Relaxed crystal structures

Ca2HgZnSe4 (I-42m), relaxed in r2SCAN+rVV10:
{"group": "I-42m", "cell": {"a": 6.164, "c": 12.593}, "sites": [["Ca", "4d", 0, 0.5, 0.25], ["Hg", "2a", 0, 0, 0], ["Zn", "2b", 0, 0, 0.5], ["Se", "8i", 0.2337, 0.2337, 0.3893]]}

Mg2HgZnTe4 (I-42m), relaxed in r2SCAN+rVV10:
{"group": "I-42m", "cell": {"a": 6.378, "c": 12.699}, "sites": [["Mg", "4d", 0, 0.5, 0.25], ["Hg", "2a", 0, 0, 0], ["Zn", "2b", 0, 0, 0.5], ["Te", "8i", 0.2366, 0.2366, 0.3772]]}

HgZnBe2Se4 (I-42m), relaxed in r2SCAN+rVV10:
{"group": "I-42m", "cell": {"a": 5.467, "c": 11.234}, "sites": [["Be", "4d", 0, 0.5, 0.25], ["Hg", "2a", 0, 0, 0], ["Zn", "2b", 0, 0, 0.5], ["Se", "8i", 0.2348, 0.2348, 0.3559]]}
